Relaxed structures from a DFT study of a vacancy of Sn next to interstitial H in SnO2 (P42/mnm)

They can include metastable forms and reference structures, such as a clean host or a free molecule. Learned potentials proposed many of the starting structures, and made any amorphous part.

A periodic cell (HO80Sn39, charge -2, net moment 1 μB), relaxed in HSE06:
120
Lattice="9.5091 -4.7546 -6.3757 -4.7546 -9.5091 6.3757 -9.5091 4.7546 -6.3757" pbc="T T T"
Sn -0.004 -0.006 -12.743
O 0.909 -0.94 -11.146
O 1.459 -3.306 -9.573
O -3.296 1.457 -9.56
O -1.445 -1.461 -9.539
O -0.842 -3.618 -8.13
O -3.855 -5.679 -7.983
O 3.868 -3.847 -7.985
O -3.86 -0.889 -7.975
O 0.93 -0.901 -7.972
O -5.674 0.931 -7.969
Sn 2.349 -2.433 -7.923
Sn -2.442 -2.321 -7.947
O -3.337 -8.094 -6.369
O -1.504 -6.236 -6.391
O 3.331 -6.246 -6.372
Sn -4.74 -4.761 -6.384
Sn 4.746 -4.762 -6.37
O -3.312 -3.284 -6.389
O 1.523 -3.286 -6.357
O 6.212 -3.303 -6.373
O -6.211 -1.453 -6.397
O -1.503 -1.395 -6.381
Sn -4.766 0.01 -6.366
Sn 0.004 -0.008 -6.374
O -8.043 1.453 -6.373
O -3.298 1.454 -6.378
H 0.726 -5.294 -5.608
O -5.696 -8.603 -4.766
O -0.927 -8.613 -4.777
O 3.837 -8.606 -4.779
Sn 2.393 -7.158 -4.8
Sn 7.159 -7.161 -4.762
Sn -7.129 -7.134 -4.782
Sn -2.345 -7.083 -4.825
O -3.861 -5.668 -4.768
O 5.699 -5.683 -4.773
O -5.677 -3.841 -4.807
O 3.863 -3.826 -4.778
Sn -7.118 -2.397 -4.799
Sn -2.336 -2.4 -4.767
Sn 2.345 -2.393 -4.817
O -8.565 -0.953 -4.83
O -3.819 -0.927 -4.797
O 0.916 -0.889 -4.766
O -5.67 0.922 -4.773
Sn -7.132 2.378 -4.767
O 0.958 -5.697 -4.75
O -0.966 -3.766 -4.682
O -1.466 -10.981 -3.16
Sn -4.732 -9.496 -3.182
Sn -0.016 -9.523 -3.19
Sn 4.749 -9.512 -3.182
O 1.457 -8.064 -3.206
O -3.289 -8.037 -3.213
O 6.183 -8.034 -3.174
O -6.213 -6.205 -3.188
O -1.45 -6.213 -3.183
O 3.308 -6.221 -3.201
Sn -9.506 -4.772 -3.199
Sn -4.766 -4.734 -3.187
Sn -0.059 -4.686 -3.242
Sn 4.744 -4.744 -3.201
O -8.017 -3.361 -3.225
O -3.356 -3.253 -3.157
O 1.477 -3.304 -3.178
O -6.158 -1.498 -3.223
O -10.984 -1.436 -3.188
O -1.496 -1.384 -3.154
Sn -9.417 -0.102 -3.161
Sn -4.735 -0.028 -3.189
O -3.292 1.446 -3.191
O -8.542 -0.985 -1.672
Sn 2.371 -11.889 -1.593
O 0.938 -10.423 -1.605
O -5.67 -8.572 -1.595
O -0.907 -8.569 -1.604
O 3.819 -8.581 -1.596
Sn -7.13 -7.129 -1.594
Sn -2.374 -7.129 -1.608
Sn 2.354 -7.116 -1.615
O -8.594 -5.697 -1.592
O -3.838 -5.673 -1.596
O 0.902 -5.656 -1.635
O -10.428 -3.868 -1.612
O -5.696 -3.836 -1.587
O -0.934 -3.813 -1.568
Sn -11.854 -2.364 -1.555
Sn -7.163 -2.359 -1.611
Sn -2.379 -2.369 -1.584
Sn 2.376 -2.372 -1.604
O -3.822 -0.92 -1.572
O 0.908 -0.933 -1.594
O 3.3 -10.968 -0.002
O -1.421 -10.921 -0.004
Sn 0 -9.503 -0.007
O 1.457 -8.056 -0.022
O -3.297 -8.047 -0.003
O -10.966 -6.215 0.003
O -6.211 -6.208 0.001
O -1.461 -6.209 -0.003
Sn -4.754 -4.752 -0.006
Sn 0.001 -4.753 -0.01
Sn -9.514 -4.748 -0.002
O -8.027 -3.342 0.003
O -3.296 -3.304 0.017
O -1.451 -1.463 0.022
O 0.934 -10.434 1.584
O -5.665 -8.561 1.591
O -0.907 -8.567 1.596
Sn -7.133 -7.134 1.593
Sn -2.378 -7.129 1.604
O -8.595 -5.695 1.593
O -3.837 -5.676 1.593
O -0.895 -3.864 1.619
O -1.458 -10.973 3.164
Sn -4.757 -9.49 3.197
O -3.293 -8.041 3.21
O -6.216 -6.211 3.187
O -5.687 -8.583 4.792

A periodic cell (HO80Sn39, charge -3), relaxed in HSE06:
120
Lattice="9.5091 -4.7546 -6.3757 -4.7546 -9.5091 6.3757 -9.5091 4.7546 -6.3757" pbc="T T T"
O 0.918 -0.936 -11.152
O 1.483 -3.3 -9.576
O -1.503 -1.37 -9.589
O -3.286 1.455 -9.563
O -0.984 -3.764 -8.093
O -3.857 -5.665 -7.974
O 3.867 -3.839 -7.987
Sn -2.336 -2.408 -7.972
O -3.819 -0.931 -7.975
O 0.925 -0.896 -7.979
O -5.652 0.914 -7.969
Sn 2.335 -2.431 -7.927
O -3.34 -8.088 -6.378
O -1.476 -6.278 -6.353
O 3.331 -6.246 -6.368
Sn 4.736 -4.75 -6.373
Sn -4.742 -4.733 -6.378
O 1.528 -3.281 -6.353
O 6.211 -3.292 -6.377
O -3.353 -3.244 -6.373
O -6.22 -1.449 -6.39
O -1.493 -1.394 -6.373
Sn -4.731 -0.026 -6.378
Sn 0.001 -0.016 -6.374
O -8.036 1.449 -6.372
O -3.288 1.45 -6.377
Sn -9.506 4.748 -6.374
H 0.614 -5.381 -5.602
O -5.676 -8.573 -4.784
O -0.936 -8.627 -4.768
O 3.816 -8.614 -4.784
Sn 2.387 -7.153 -4.799
Sn -7.125 -7.127 -4.786
Sn -2.363 -7.096 -4.813
Sn 7.152 -7.143 -4.771
O -3.868 -5.662 -4.765
O 5.688 -5.676 -4.798
O -5.705 -3.832 -4.801
O 3.871 -3.83 -4.761
Sn -7.152 -2.363 -4.784
Sn -2.335 -2.406 -4.78
Sn 2.353 -2.403 -4.813
O -8.595 -0.921 -4.772
O -3.802 -0.918 -4.784
O 0.928 -0.889 -4.763
O -5.652 0.917 -4.791
Sn -7.122 2.369 -4.765
O 0.942 -5.704 -4.74
O -0.972 -3.775 -4.658
O -1.453 -10.982 -3.159
Sn -4.752 -9.499 -3.191
Sn -0.014 -9.524 -3.187
Sn 4.755 -9.498 -3.184
O 1.45 -8.06 -3.201
O -3.299 -8.041 -3.206
O 6.132 -7.999 -3.217
O -6.217 -6.198 -3.186
O -1.457 -6.221 -3.172
O 3.301 -6.219 -3.199
Sn -9.508 -4.77 -3.194
Sn 4.779 -4.775 -3.191
Sn -4.778 -4.719 -3.19
Sn -0.064 -4.691 -3.221
O -8.014 -3.374 -3.22
O 1.48 -3.313 -3.171
O -3.361 -3.249 -3.157
O -10.981 -1.471 -3.199
O -6.142 -1.504 -3.222
O -1.489 -1.388 -3.158
Sn -4.737 -0.02 -3.192
O -3.291 1.457 -3.189
Sn -9.507 -0.004 -3.057
O -8.529 -0.99 -1.681
Sn 2.381 -11.882 -1.592
O 0.946 -10.414 -1.601
O -5.658 -8.556 -1.591
O -0.913 -8.572 -1.601
O 3.799 -8.585 -1.597
Sn -7.127 -7.13 -1.594
Sn -2.383 -7.13 -1.601
Sn 2.351 -7.114 -1.608
O -8.595 -5.7 -1.588
O -3.846 -5.67 -1.599
O 0.897 -5.656 -1.617
O -10.433 -3.871 -1.608
O -5.706 -3.834 -1.584
O -0.936 -3.817 -1.55
Sn -7.167 -2.351 -1.613
Sn -2.378 -2.365 -1.59
Sn 2.388 -2.389 -1.6
O -3.822 -0.909 -1.576
O 0.915 -0.944 -1.595
Sn -11.839 -2.332 -1.548
O 3.3 -10.954 -0.003
O -1.417 -10.926 -0.006
Sn -0.002 -9.504 -0.004
O -3.3 -8.052 0.002
O 1.438 -8.039 -0.013
O -10.96 -6.22 0.003
O -6.212 -6.205 0
O -1.467 -6.215 0.003
Sn -0.002 -4.755 0.026
Sn -9.518 -4.744 0.001
Sn -4.756 -4.746 -0.006
O -8.033 -3.34 0.006
O -3.309 -3.292 0.005
O -1.457 -1.445 0.007
O 0.931 -10.436 1.586
O -5.66 -8.559 1.595
O -0.916 -8.582 1.597
Sn -7.128 -7.133 1.593
Sn -2.383 -7.136 1.612
O -8.59 -5.693 1.593
O -3.844 -5.678 1.59
O -0.916 -3.836 1.604
O -1.454 -10.979 3.17
Sn -4.749 -9.493 3.199
O -3.3 -8.041 3.222
O -6.21 -6.207 3.186
O -5.687 -8.583 4.788

A periodic cell (HO80Sn39, charge -2, net moment 1 μB), relaxed in DD-r2SCAN (24.3% exact exchange):
120
Lattice="9.4416 -4.7208 -6.343 -4.7208 -9.4416 6.343 -9.4416 4.7208 -6.343" pbc="T T T"
Sn -0.003 -0.004 -12.679
O 0.904 -0.934 -11.091
O 1.442 -3.284 -9.526
O -1.435 -1.447 -9.49
O -3.275 1.444 -9.512
O -0.84 -3.602 -8.078
O -3.826 -5.641 -7.943
O 3.836 -3.818 -7.946
Sn 2.326 -2.42 -7.883
Sn -2.425 -2.302 -7.907
O -3.835 -0.884 -7.935
O 0.923 -0.899 -7.932
O -5.637 0.927 -7.928
O -1.488 -6.183 -6.359
Sn -4.706 -4.729 -6.352
O -3.293 -3.261 -6.358
O -6.167 -1.442 -6.364
O -3.311 -8.033 -6.337
O 3.31 -6.202 -6.339
Sn 4.71 -4.728 -6.338
O 1.505 -3.271 -6.325
O 6.165 -3.282 -6.341
O -1.493 -1.382 -6.35
Sn -4.735 0.01 -6.334
Sn 0.004 -0.009 -6.342
O -7.989 1.441 -6.341
O -3.277 1.441 -6.345
H 0.704 -5.263 -5.587
O -0.924 -8.549 -4.753
O 3.808 -8.542 -4.754
Sn -7.079 -7.083 -4.758
Sn 2.373 -7.107 -4.776
Sn -2.323 -7.028 -4.801
O -5.638 -3.814 -4.783
O 3.832 -3.797 -4.754
Sn -7.069 -2.382 -4.774
Sn 2.322 -2.383 -4.793
O -8.504 -0.949 -4.805
O -3.792 -0.922 -4.773
O -5.656 -8.539 -4.743
Sn 7.108 -7.107 -4.738
O 0.948 -5.658 -4.732
O -3.831 -5.631 -4.743
O 5.659 -5.644 -4.749
O -0.963 -3.737 -4.653
Sn -2.324 -2.38 -4.745
O 0.91 -0.886 -4.741
O -5.633 0.916 -4.748
Sn -7.082 2.361 -4.742
Sn -0.018 -9.456 -3.174
Sn -4.7 -9.428 -3.167
Sn 4.715 -9.444 -3.166
O -3.268 -7.981 -3.198
O 1.442 -8.01 -3.19
O 6.14 -7.979 -3.158
O -6.169 -6.159 -3.172
O -1.436 -6.169 -3.164
O 3.283 -6.174 -3.185
Sn -9.441 -4.74 -3.183
Sn -4.732 -4.702 -3.171
Sn -0.056 -4.657 -3.227
Sn 4.708 -4.709 -3.185
O -7.962 -3.342 -3.208
O 1.464 -3.286 -3.159
O -6.113 -1.488 -3.207
O -10.905 -1.423 -3.175
Sn -4.702 -0.028 -3.173
O -3.271 1.433 -3.175
O -1.456 -10.902 -3.143
O -3.336 -3.231 -3.141
O -1.485 -1.371 -3.139
Sn -9.351 -0.102 -3.145
O -8.48 -0.984 -1.668
Sn 2.353 -11.805 -1.585
O 0.93 -10.352 -1.597
O -5.631 -8.508 -1.587
O -0.905 -8.509 -1.595
O 3.789 -8.519 -1.588
Sn -7.08 -7.079 -1.586
Sn -2.359 -7.079 -1.601
Sn 2.336 -7.068 -1.606
O -8.534 -5.66 -1.584
O -3.81 -5.636 -1.588
O 0.897 -5.62 -1.625
O -10.357 -3.839 -1.604
O -5.657 -3.809 -1.579
O -0.929 -3.785 -1.561
Sn -2.361 -2.352 -1.577
Sn 2.358 -2.355 -1.595
Sn -7.109 -2.347 -1.602
O -3.794 -0.915 -1.564
O 0.903 -0.928 -1.586
Sn -11.766 -2.343 -1.547
O 3.277 -10.888 -0.003
O -1.416 -10.847 -0.004
Sn -0.003 -9.439 -0.007
O -3.276 -7.992 -0.003
O 1.443 -8.003 -0.022
O -10.888 -6.169 0.004
O -6.167 -6.161 0
O -1.451 -6.163 -0.003
Sn -9.448 -4.714 -0.002
Sn -4.721 -4.718 -0.005
Sn -0.001 -4.719 -0.01
O -7.971 -3.324 0.003
O -3.273 -3.282 0.017
O -1.439 -1.449 0.021
O 0.926 -10.364 1.575
O -5.626 -8.498 1.582
O -0.904 -8.506 1.587
Sn -7.084 -7.084 1.584
Sn -2.362 -7.08 1.595
O -8.535 -5.658 1.585
O -3.81 -5.638 1.585
O -0.892 -3.834 1.612
O -1.449 -10.895 3.147
Sn -4.723 -9.421 3.181
O -3.271 -7.985 3.194
O -6.172 -6.165 3.17
O -5.647 -8.518 4.768

A periodic cell (HO80Sn39, charge -3), relaxed in DD-r2SCAN (24.3% exact exchange):
120
Lattice="9.4416 -4.7208 -6.343 -4.7208 -9.4416 6.343 -9.4416 4.7208 -6.343" pbc="T T T"
O 0.913 -0.931 -11.096
O 1.466 -3.282 -9.531
O -1.493 -1.358 -9.54
O -3.266 1.44 -9.515
O -0.982 -3.735 -8.058
O -3.827 -5.628 -7.934
O 3.834 -3.812 -7.947
Sn -2.325 -2.389 -7.93
Sn 2.308 -2.423 -7.886
O -3.794 -0.927 -7.935
O 0.918 -0.895 -7.939
O -5.616 0.908 -7.928
O -6.176 -1.441 -6.357
O -3.314 -8.028 -6.347
O -1.456 -6.23 -6.32
O 3.309 -6.203 -6.336
Sn -4.709 -4.703 -6.345
Sn 4.7 -4.717 -6.341
O 1.508 -3.27 -6.32
O 6.163 -3.272 -6.344
O -3.336 -3.222 -6.34
O -1.484 -1.381 -6.341
Sn -4.7 -0.027 -6.345
Sn 0 -0.018 -6.341
O -7.982 1.434 -6.34
O -3.268 1.435 -6.345
Sn -9.437 4.715 -6.342
H 0.603 -5.34 -5.58
O 3.785 -8.553 -4.759
O -5.637 -8.511 -4.761
Sn -7.076 -7.079 -4.762
Sn 2.367 -7.104 -4.775
Sn -2.341 -7.043 -4.789
O 5.647 -5.638 -4.775
O -5.668 -3.807 -4.777
Sn -7.103 -2.351 -4.759
Sn -2.323 -2.387 -4.757
Sn 2.329 -2.394 -4.789
O -3.776 -0.914 -4.76
O -5.616 0.91 -4.766
O -0.935 -8.566 -4.743
Sn 7.099 -7.092 -4.747
O 0.933 -5.665 -4.723
O -3.838 -5.626 -4.74
O 3.839 -3.802 -4.736
O -8.534 -0.919 -4.749
O 0.921 -0.887 -4.739
Sn -7.074 2.35 -4.742
O -0.971 -3.747 -4.629
Sn -0.018 -9.46 -3.17
Sn -4.718 -9.433 -3.176
Sn 4.72 -9.433 -3.168
O -3.278 -7.987 -3.191
O 1.434 -8.007 -3.185
O 6.084 -7.943 -3.201
O -6.174 -6.154 -3.17
O -1.444 -6.178 -3.154
O 3.275 -6.174 -3.183
Sn -9.445 -4.74 -3.178
Sn -4.745 -4.689 -3.174
Sn -0.061 -4.664 -3.207
Sn 4.742 -4.743 -3.175
O -7.961 -3.356 -3.203
O 1.466 -3.296 -3.153
O -10.901 -1.459 -3.187
O -6.097 -1.496 -3.206
Sn -4.706 -0.022 -3.176
O -3.271 1.443 -3.173
O -1.445 -10.906 -3.141
O -3.341 -3.228 -3.141
O -1.479 -1.375 -3.143
Sn -9.441 -0.007 -3.044
O -8.467 -0.989 -1.678
Sn 2.362 -11.8 -1.585
O 0.938 -10.345 -1.593
O -5.619 -8.495 -1.583
O -0.912 -8.514 -1.592
O 3.768 -8.526 -1.589
Sn -7.079 -7.082 -1.586
Sn -2.368 -7.082 -1.593
Sn 2.332 -7.068 -1.6
O -8.536 -5.664 -1.58
O -3.818 -5.634 -1.591
O 0.892 -5.622 -1.608
O -10.363 -3.843 -1.601
O -5.668 -3.808 -1.576
Sn 2.369 -2.373 -1.592
Sn -7.115 -2.34 -1.603
Sn -2.362 -2.349 -1.583
O -3.794 -0.905 -1.567
O 0.91 -0.94 -1.587
O -0.931 -3.79 -1.545
Sn -11.749 -2.31 -1.541
O -1.413 -10.855 -0.007
O 3.277 -10.877 -0.004
Sn -0.006 -9.441 -0.004
O -3.28 -7.999 0.001
O 1.424 -7.989 -0.012
O -10.883 -6.176 0.003
O -6.168 -6.16 0
O -1.457 -6.171 0.002
Sn -9.454 -4.711 0
Sn -4.724 -4.714 -0.005
Sn -0.004 -4.724 0.025
O -7.978 -3.323 0.006
O -3.288 -3.271 0.004
O -1.445 -1.434 0.006
O 0.922 -10.368 1.577
O -5.622 -8.497 1.586
O -0.914 -8.523 1.588
Sn -7.08 -7.084 1.585
Sn -2.368 -7.088 1.602
O -8.531 -5.657 1.585
O -3.817 -5.641 1.581
O -0.913 -3.808 1.595
O -1.446 -10.903 3.153
Sn -4.716 -9.426 3.182
O -3.278 -7.986 3.206
O -6.166 -6.163 3.169
O -5.648 -8.521 4.764

A periodic cell (HO80Sn39, charge -2, net moment 1 μB), relaxed in r2SCAN:
120
Lattice="9.5192 -4.7596 -6.4013 -4.7596 -9.5192 6.4013 -9.5192 4.7596 -6.4013" pbc="T T T"
Sn -0.002 -0.006 -12.795
O 0.913 -0.941 -11.193
O 1.46 -3.311 -9.613
O -1.442 -1.465 -9.578
O -3.301 1.455 -9.599
O -0.847 -3.636 -8.154
O -3.859 -5.685 -8.014
O 3.868 -3.85 -8.018
Sn 2.344 -2.442 -7.953
Sn -2.433 -2.344 -7.978
O -3.856 -0.9 -8.008
O 0.933 -0.904 -8.004
O -5.679 0.928 -8
O -3.338 -8.094 -6.395
O 3.335 -6.253 -6.398
O -1.488 -6.23 -6.423
Sn -4.75 -4.765 -6.409
Sn 4.749 -4.767 -6.396
O -3.324 -3.288 -6.41
O 1.516 -3.305 -6.379
O 6.216 -3.308 -6.399
O -6.22 -1.455 -6.422
O -1.506 -1.397 -6.406
Sn -4.766 0.002 -6.394
Sn 0.002 -0.01 -6.4
O -8.052 1.453 -6.399
O -3.302 1.452 -6.404
H 0.738 -5.277 -5.634
O -5.703 -8.614 -4.785
O -0.932 -8.617 -4.799
O 3.834 -8.615 -4.799
Sn 2.391 -7.163 -4.819
Sn 7.163 -7.17 -4.784
Sn -7.138 -7.143 -4.801
Sn -2.344 -7.082 -4.846
O -3.863 -5.673 -4.788
O 0.954 -5.7 -4.776
O 5.708 -5.69 -4.793
O -5.69 -3.845 -4.825
O 3.866 -3.832 -4.794
Sn -7.132 -2.396 -4.817
Sn -2.339 -2.405 -4.787
Sn 2.346 -2.401 -4.837
O -8.579 -0.95 -4.841
O -3.822 -0.932 -4.814
O 0.918 -0.894 -4.785
O -5.675 0.921 -4.795
Sn -7.136 2.379 -4.787
O -0.966 -3.78 -4.716
Sn -0.059 -4.691 -3.256
O -1.468 -10.993 -3.171
Sn -4.733 -9.506 -3.196
Sn -0.019 -9.533 -3.204
Sn 4.752 -9.522 -3.197
O 1.451 -8.07 -3.221
O -3.293 -8.044 -3.23
O 6.184 -8.043 -3.191
O -6.22 -6.211 -3.201
O -1.449 -6.219 -3.196
O 3.311 -6.229 -3.215
Sn -9.52 -4.778 -3.212
Sn 4.752 -4.755 -3.211
Sn -4.774 -4.738 -3.2
O -8.032 -3.363 -3.235
O -3.361 -3.258 -3.17
O 1.476 -3.311 -3.19
O -6.167 -1.499 -3.234
O -10.997 -1.439 -3.204
O -1.495 -1.388 -3.168
Sn -9.442 -0.089 -3.165
Sn -4.741 -0.029 -3.202
O -3.298 1.446 -3.204
O -8.552 -0.972 -1.667
Sn 2.373 -11.902 -1.6
O 0.939 -10.433 -1.612
O -5.675 -8.581 -1.603
O -0.912 -8.578 -1.611
O 3.816 -8.591 -1.603
Sn -7.138 -7.138 -1.601
Sn -2.38 -7.136 -1.616
Sn 2.354 -7.125 -1.622
O -8.604 -5.705 -1.599
O -3.844 -5.68 -1.604
O 0.903 -5.663 -1.642
O -10.443 -3.869 -1.618
O -5.708 -3.839 -1.594
O -0.936 -3.817 -1.575
Sn -11.867 -2.361 -1.564
Sn -7.175 -2.36 -1.617
Sn -2.382 -2.372 -1.591
Sn 2.38 -2.378 -1.61
O -3.826 -0.922 -1.579
O 0.912 -0.935 -1.6
O 3.303 -10.98 -0.002
O -1.426 -10.939 -0.005
Sn -0.003 -9.515 -0.007
O -3.304 -8.057 -0.004
O 1.452 -8.064 -0.021
O -10.976 -6.221 0.002
O -6.22 -6.214 0
O -1.464 -6.215 -0.004
Sn -9.525 -4.753 -0.003
Sn -4.763 -4.757 -0.007
Sn 0 -4.759 -0.009
O -8.038 -3.346 0.002
O -3.304 -3.308 0.014
O -1.452 -1.463 0.021
O 0.934 -10.446 1.59
O -5.672 -8.57 1.598
O -0.912 -8.577 1.601
Sn -7.143 -7.143 1.599
Sn -2.383 -7.138 1.608
O -8.606 -5.702 1.599
O -3.843 -5.683 1.598
O -0.901 -3.865 1.622
O -1.46 -10.986 3.177
Sn -4.761 -9.501 3.21
O -3.299 -8.051 3.223
O -6.223 -6.218 3.199
O -5.693 -8.591 4.812

A periodic cell (HO80Sn39, charge -3), relaxed in r2SCAN:
120
Lattice="9.5192 -4.7596 -6.4013 -4.7596 -9.5192 6.4013 -9.5192 4.7596 -6.4013" pbc="T T T"
O 0.919 -0.94 -11.197
O 1.48 -3.309 -9.616
O -1.505 -1.374 -9.627
O -3.292 1.453 -9.603
O -0.979 -3.776 -8.107
O -3.86 -5.673 -8.007
O 3.866 -3.844 -8.02
Sn -2.338 -2.414 -8.004
Sn 2.33 -2.441 -7.957
O -3.823 -0.937 -8.008
O 0.925 -0.901 -8.012
O -5.661 0.913 -8.001
O -3.342 -8.095 -6.405
O -1.468 -6.274 -6.379
O 3.335 -6.255 -6.395
Sn 4.739 -4.757 -6.399
Sn -4.749 -4.74 -6.404
O 1.516 -3.3 -6.379
O 6.214 -3.299 -6.403
O -3.361 -3.247 -6.399
O -6.229 -1.452 -6.416
O -1.498 -1.394 -6.399
Sn -4.736 -0.03 -6.404
Sn 0 -0.017 -6.4
O -8.047 1.446 -6.398
O -3.294 1.447 -6.404
Sn -9.516 4.752 -6.4
H 0.611 -5.382 -5.633
O -5.684 -8.583 -4.805
O -0.942 -8.636 -4.788
O 3.816 -8.624 -4.803
Sn 2.385 -7.161 -4.82
Sn 7.158 -7.152 -4.791
Sn -7.135 -7.137 -4.806
Sn -2.363 -7.101 -4.835
O -3.872 -5.67 -4.784
O 0.938 -5.709 -4.767
O 5.694 -5.685 -4.819
O -5.715 -3.837 -4.821
O 3.872 -3.835 -4.78
Sn -7.162 -2.369 -4.804
Sn -2.338 -2.412 -4.8
Sn 2.35 -2.412 -4.834
O -8.606 -0.925 -4.789
O -3.806 -0.924 -4.803
O 0.929 -0.893 -4.783
O -5.66 0.916 -4.811
Sn -7.131 2.369 -4.785
O -0.969 -3.787 -4.695
O -1.457 -10.997 -3.169
Sn -4.757 -9.51 -3.205
Sn -0.018 -9.537 -3.2
Sn 4.758 -9.51 -3.197
O -3.304 -8.051 -3.222
O 1.446 -8.07 -3.216
O 6.138 -8.01 -3.229
O -6.225 -6.206 -3.2
O -1.458 -6.227 -3.185
O 3.301 -6.225 -3.214
Sn -9.522 -4.778 -3.207
Sn 4.782 -4.783 -3.204
Sn -4.785 -4.726 -3.203
Sn -0.066 -4.698 -3.238
O -8.027 -3.38 -3.233
O -3.365 -3.256 -3.171
O 1.478 -3.322 -3.185
O -10.992 -1.471 -3.213
O -6.151 -1.507 -3.235
O -1.49 -1.391 -3.173
Sn -4.744 -0.023 -3.206
O -3.298 1.455 -3.202
Sn -9.519 -0.006 -3.068
O -8.546 -0.987 -1.672
Sn 2.381 -11.897 -1.599
O 0.946 -10.428 -1.608
O -5.664 -8.566 -1.598
O -0.918 -8.582 -1.608
O 3.799 -8.595 -1.604
Sn -7.137 -7.14 -1.601
Sn -2.388 -7.139 -1.608
Sn 2.35 -7.124 -1.616
O -8.607 -5.71 -1.595
O -3.851 -5.679 -1.606
O 0.896 -5.665 -1.626
O -10.448 -3.875 -1.615
O -5.716 -3.838 -1.591
O -0.939 -3.822 -1.559
Sn -7.179 -2.354 -1.619
Sn -2.382 -2.369 -1.597
Sn 2.389 -2.394 -1.607
Sn -11.848 -2.331 -1.553
O -3.826 -0.913 -1.582
O 0.916 -0.948 -1.601
O 3.303 -10.966 -0.004
O -1.424 -10.943 -0.007
Sn -0.006 -9.517 -0.005
O -3.307 -8.064 0.001
O 1.435 -8.051 -0.013
O -10.973 -6.228 0.002
O -6.22 -6.211 -0.001
O -1.47 -6.222 0.003
Sn -9.53 -4.751 0
Sn -4.765 -4.752 -0.006
Sn -0.004 -4.763 0.025
O -8.043 -3.348 0.005
O -3.315 -3.297 0.004
O -1.458 -1.447 0.006
O 0.93 -10.45 1.592
O -5.667 -8.568 1.601
O -0.921 -8.592 1.603
Sn -7.138 -7.142 1.599
Sn -2.388 -7.145 1.618
O -8.601 -5.703 1.599
O -3.85 -5.687 1.595
O -0.919 -3.842 1.613
O -1.458 -10.993 3.181
Sn -4.755 -9.504 3.211
O -3.305 -8.051 3.237
O -6.217 -6.214 3.198
O -5.695 -8.594 4.807
